Relaxed structures: Si0.09375Ge0.90625/ZnS0.5Se0.3125Te0.1875 on Ge(110)

Each layer is strained to the substrate's lattice, and an alloy is one quasirandom cell.

Bulk ZnS0.5Se0.3125Te0.1875, strained in its (110) plane (8 S, 5 Se, 3 Te and 16 Zn atoms), relaxed in r2SCAN+rVV10:
32
Lattice="7.9903 0 0 0 11.3 0 0 0 7.8529" pbc="T T T"
Zn 7.849 0.117 0.985
Te 1.976 4.215 1
Te 6.01 4.216 0.994
Zn 3.994 5.821 0.977
Te 1.985 9.921 0.994
S 6.017 9.932 1.006
Zn 4.149 0.06 1.059
Zn 7.986 5.881 1.064
S 4.034 1.355 3.018
S 7.956 1.354 3.007
Zn 1.998 2.602 3.031
Se 4.026 7.139 3.022
S 7.944 7.137 3.031
Zn 6.055 8.572 2.969
Zn 5.997 2.686 3.094
Zn 1.918 8.423 3.111
Zn 7.908 5.608 4.842
Se 1.979 4.206 4.888
S 6.016 4.2 4.878
Zn 4.08 5.54 4.899
S 1.977 9.942 4.882
S 6.012 9.932 4.891
Zn 4.006 11.186 4.851
Zn 7.977 11.247 4.9
Zn 6.066 2.755 6.705
Zn 1.997 8.483 6.692
S 7.949 1.345 6.806
Se 4.029 1.36 6.817
Zn 1.916 2.662 6.783
Se 4.04 7.136 6.786
Se 7.953 7.126 6.803
Zn 6.005 8.637 6.858

A superlattice of the two layers (58 Ge, 16 S, 10 Se, 6 Si, 6 Te and 32 Zn atoms), relaxed in r2SCAN:
128
Lattice="7.9903 0 0 0 11.3 0 0 0 31.5969" pbc="T T T"
Ge 1.98 4.268 0.929
Ge 6.005 4.27 0.906
Ge 1.937 9.992 0.904
Ge 6.045 9.984 0.899
Si 7.983 0.114 1.001
Ge 3.995 0.021 1.058
Ge 3.994 5.661 1.056
Ge 7.986 5.686 1.056
Ge 3.99 1.592 2.936
Si 7.988 1.563 2.893
Ge 0.001 7.237 2.95
Ge 3.988 7.243 2.929
Ge 1.986 8.658 2.943
Ge 1.958 2.967 2.986
Ge 6.026 2.963 2.959
Ge 5.998 8.655 2.952
Ge 0.002 0.177 4.878
Ge 3.987 0.161 4.924
Ge 5.994 4.385 4.939
Ge 0.001 5.794 4.934
Ge 3.987 5.798 4.921
Ge 1.991 10.05 4.936
Ge 5.994 10.059 4.949
Ge 1.989 4.362 4.991
Ge 0.025 1.57 6.918
Ge 3.965 1.593 6.912
Si 1.99 2.972 6.942
Ge 5.995 2.972 6.922
Ge 3.995 7.235 6.913
Ge 7.986 7.226 6.916
Ge 1.985 8.645 6.926
Ge 6 8.651 6.945
Si 0.003 0.19 8.905
Ge 3.989 0.161 8.897
Ge 1.991 4.371 8.888
Ge 5.996 4.39 8.899
Ge 0.001 5.799 8.898
Ge 3.99 5.791 8.887
Ge 1.961 10.08 8.903
Ge 6.025 10.084 8.935
Si 0.004 1.558 10.836
Ge 3.989 1.579 10.881
Ge 6.024 2.95 10.869
Ge 1.964 2.964 10.891
Ge 0.009 7.204 10.9
Ge 3.986 7.214 10.871
Ge 1.992 8.631 10.868
Ge 5.997 8.619 10.918
Ge 0.004 0.194 12.813
Ge 6 4.414 12.831
Ge 1.992 10.076 12.829
Ge 3.99 0.172 12.871
Ge 1.993 4.37 12.912
Ge 0 5.814 12.912
Ge 3.997 5.809 12.872
Ge 5.998 10.089 12.89
Si 1.997 2.814 14.747
Ge 5.996 2.844 14.68
Ge 1.995 8.511 14.69
Ge 6.002 8.595 14.836
Ge 0.011 1.466 14.9
Ge 3.988 1.47 14.933
Ge 4.009 7.162 14.916
Ge 7.982 7.161 14.959
Zn 4.174 0.058 16.881
Zn 7.84 0.065 16.864
Te 1.986 4.114 16.949
Zn 3.989 5.8 16.861
Zn 7.989 5.851 16.947
S 6.01 9.81 16.931
Te 6.001 4.147 16.975
Te 2.003 9.841 16.96
Zn 2.009 2.4 18.949
Zn 6.052 8.405 18.889
S 4.044 1.186 18.966
S 7.962 1.186 18.973
Zn 6.004 2.503 19.024
Se 4.026 6.98 18.993
S 7.946 6.98 18.996
Zn 1.922 8.249 19.037
Se 1.981 4.049 20.777
S 6.02 4.043 20.797
Zn 7.91 5.454 20.792
S 1.98 9.785 20.801
S 6.018 9.771 20.809
Zn 4.014 11.021 20.79
Zn 4.082 5.381 20.853
Zn 7.979 11.089 20.856
Zn 6.069 2.599 22.63
Zn 2.003 8.333 22.619
Se 4.031 1.208 22.74
Zn 1.921 2.512 22.684
Se 4.041 6.978 22.733
Se 7.963 6.971 22.74
S 7.953 1.195 22.751
Zn 6.011 8.472 22.769
Te 1.977 4.052 24.764
Te 6.01 4.061 24.775
Zn 0 5.72 24.842
Zn 3.989 5.664 24.776
Te 1.987 9.77 24.775
S 6.02 9.784 24.751
Zn 4.15 11.207 24.827
Zn 7.853 11.267 24.782
Zn 6.058 8.424 26.698
S 4.039 1.201 26.786
S 7.958 1.199 26.811
Zn 2.004 2.438 26.799
Se 4.029 6.991 26.813
S 7.945 6.987 26.798
Zn 6.001 2.533 26.879
Zn 1.92 8.273 26.894
Se 1.973 4.043 28.638
Zn 7.911 5.428 28.58
S 6.008 9.777 28.605
Zn 3.998 11.026 28.609
S 6.015 4.037 28.659
Zn 4.07 5.366 28.665
S 1.977 9.783 28.667
Zn 7.98 11.078 28.694
Se 3.998 1.303 30.535
Se 7.98 6.973 30.524
S 7.978 1.248 30.637
Se 4 6.982 30.555
Zn 1.982 8.491 30.637
Zn 6.004 8.506 30.605
Zn 1.925 2.718 30.708
Zn 6.054 2.763 30.651
